Relaxed structures: Al0.75Ga0.25N/In0.25Al0.75N on In0.25Al0.75N(10−10)

Each layer is strained to the substrate's lattice, and an alloy is one quasirandom cell.

Bulk Al0.75Ga0.25N, strained in its (10-10) plane (12 Al, 4 Ga and 16 N atoms), relaxed in r2SCAN+rVV10:
32
Lattice="10.312 0 0 0 6.424 0 0 -3.212 5.3172" pbc="T T T"
N 0.702 1.608 0.912
Al 3.858 1.605 0.89
N 5.8 1.605 0.907
Ga 9.022 1.608 0.898
N 0.711 4.816 0.913
Al 3.849 4.819 0.892
N 5.779 4.82 0.943
Ga 9.035 4.816 0.902
N 3.217 0.002 1.712
N 3.237 3.21 1.749
Al 1.297 0.001 1.769
Al 6.425 -0.001 1.763
N 8.348 -0.001 1.787
Al 1.305 3.211 1.771
Al 6.411 3.213 1.768
N 8.337 3.213 1.789
Al 9.026 -0.007 3.548
Al 3.851 3.215 3.549
Al 9.028 3.218 3.546
N 0.655 -0.003 3.564
Ga 3.859 -0.003 3.555
N 5.834 -0.036 3.553
N 0.649 3.215 3.561
N 5.775 3.249 3.551
Al 1.282 -1.609 4.422
N 3.204 -1.643 4.427
Al 6.439 -1.612 4.428
N 8.374 -1.609 4.371
Al 1.28 1.609 4.419
N 3.21 1.642 4.424
Ga 6.446 1.613 4.422
N 8.434 1.608 4.368

Bulk In0.25Al0.75N, strained in its (10-10) plane (12 Al, 4 In and 16 N atoms), relaxed in r2SCAN+rVV10:
32
Lattice="10.312 0 0 0 6.424 0 0 -3.212 5.5583" pbc="T T T"
N 5.783 1.492 0.84
Al 3.854 1.59 0.899
Al 9.018 1.611 0.905
N 0.575 1.736 0.852
N 0.632 4.686 0.87
Al 3.803 4.833 0.921
Al 9.08 4.797 0.922
N 5.677 4.953 0.993
N 3.33 0.015 1.723
In 1.238 0.014 1.849
Al 6.47 -0.005 1.816
N 8.435 -0.013 1.826
Al 1.269 3.201 1.831
N 3.22 3.2 1.842
In 6.421 3.222 1.871
N 8.56 3.21 1.865
N 6.019 -0.118 3.631
In 3.885 -0.02 3.736
Al 9.008 -0.028 3.715
N 0.698 3.217 3.696
Al 3.729 3.23 3.735
Al 9.112 3.219 3.702
N 5.609 3.372 3.793
N 0.597 -0.018 3.854
Al 6.47 -1.631 4.63
N 8.401 -1.646 4.626
Al 1.222 1.598 4.647
N 8.613 1.619 4.625
In 6.487 1.667 4.635
N 3.106 -1.714 4.724
Al 1.228 -1.609 4.654
N 3.131 1.713 4.704

A superlattice of the two layers (48 Al, 8 Ga, 8 In and 64 N atoms), relaxed in r2SCAN:
128
Lattice="10.312 0 0 0 6.424 0 0 0 21.7511" pbc="T T T"
N 0.669 1.591 0.909
Al 3.832 1.589 0.89
N 5.792 1.627 0.889
Ga 9.003 1.6 0.854
N 0.717 4.831 0.921
Al 3.791 4.841 0.923
Ga 9.062 4.822 0.874
N 5.702 4.822 1.081
N 3.209 3.201 1.748
Al 1.282 0.009 1.785
N 3.193 0.018 1.753
Al 6.395 0.018 1.794
Al 1.284 3.202 1.762
Al 6.385 3.212 1.804
N 8.321 3.218 1.756
N 8.323 6.418 1.763
Al 9.01 3.219 3.533
Al 9.004 6.418 3.54
Ga 3.843 0.004 3.58
N 0.63 3.214 3.554
Al 3.827 3.213 3.554
N 5.755 3.24 3.578
N 0.63 6.422 3.569
N 5.82 6.405 3.582
Al 1.256 1.608 4.422
N 3.186 1.647 4.439
Ga 6.434 1.62 4.446
N 8.42 1.611 4.373
Al 1.26 4.817 4.421
N 3.185 4.781 4.436
Al 6.421 4.812 4.437
N 8.357 4.814 4.373
N 0.694 1.601 6.231
Al 3.831 1.608 6.22
Ga 9.021 1.605 6.236
N 0.686 4.823 6.227
Al 3.841 4.818 6.215
N 5.787 4.816 6.231
Ga 9.008 4.819 6.229
N 5.764 1.612 6.273
N 3.205 3.216 7.035
Al 6.399 0.003 7.08
N 8.329 0.001 7.143
Al 1.283 3.213 7.074
Al 6.409 3.211 7.093
N 8.331 3.211 7.135
Al 1.287 6.423 7.099
N 3.219 6.422 7.078
N 5.761 0.042 8.84
N 0.637 3.207 8.844
N 0.64 0.002 8.898
Al 3.833 0.004 8.882
Al 9.019 0.004 8.915
Ga 3.848 3.208 8.877
N 5.831 3.172 8.888
Al 9.015 3.203 8.906
Al 1.26 1.631 9.733
Al 6.44 1.577 9.739
Al 1.257 4.79 9.728
Ga 6.449 4.846 9.709
N 3.186 1.581 9.761
N 8.378 1.604 9.787
N 3.187 4.842 9.751
N 8.438 4.815 9.782
N 5.782 1.474 11.5
Al 3.872 1.608 11.531
N 0.605 1.752 11.491
N 0.617 4.669 11.49
Al 3.859 4.813 11.523
N 5.751 4.952 11.492
Al 9.037 1.623 11.584
Al 9.053 4.794 11.585
N 3.348 0 12.307
Al 6.493 6.402 12.42
In 1.248 0 12.459
Al 1.285 3.21 12.474
N 3.244 3.21 12.477
In 6.438 3.232 12.465
N 8.572 3.21 12.534
N 8.46 6.417 12.483
N 6.024 6.281 14.233
N 0.717 3.218 14.336
Al 9.128 3.219 14.349
In 3.892 6.4 14.336
Al 3.757 3.231 14.364
N 5.639 3.367 14.402
Al 9.034 6.396 14.354
N 0.627 6.405 14.479
In 6.498 1.646 15.244
Al 1.247 1.6 15.277
N 8.628 1.615 15.254
N 3.157 1.709 15.324
N 3.13 4.711 15.348
Al 1.252 4.813 15.288
Al 6.489 4.787 15.254
N 8.421 4.781 15.257
N 5.801 4.706 17.025
N 0.598 4.943 17.045
N 0.652 1.479 17.059
Al 3.825 1.621 17.102
Al 9.095 1.585 17.096
Al 3.873 4.8 17.081
Al 9.036 4.824 17.083
N 5.7 1.731 17.174
N 3.342 3.226 17.906
N 8.571 0 18.02
Al 6.485 3.206 17.997
N 8.456 3.199 17.993
Al 1.29 6.414 18.012
N 3.244 6.411 18.025
In 6.434 0.004 18.084
In 1.249 3.224 18.062
Al 9.123 0.011 19.839
N 6.021 3.101 19.81
N 0.71 0.007 19.868
Al 3.752 0.019 19.915
In 3.891 3.196 19.924
Al 9.02 3.186 19.869
N 5.631 0.151 20.025
N 0.614 3.195 20.092
N 8.398 1.565 20.722
N 8.609 4.838 20.718
Al 6.47 1.606 20.833
Al 1.243 4.842 20.846
N 3.124 1.489 20.898
Al 1.248 1.575 20.854
N 3.154 4.939 20.888
In 6.487 4.854 20.875
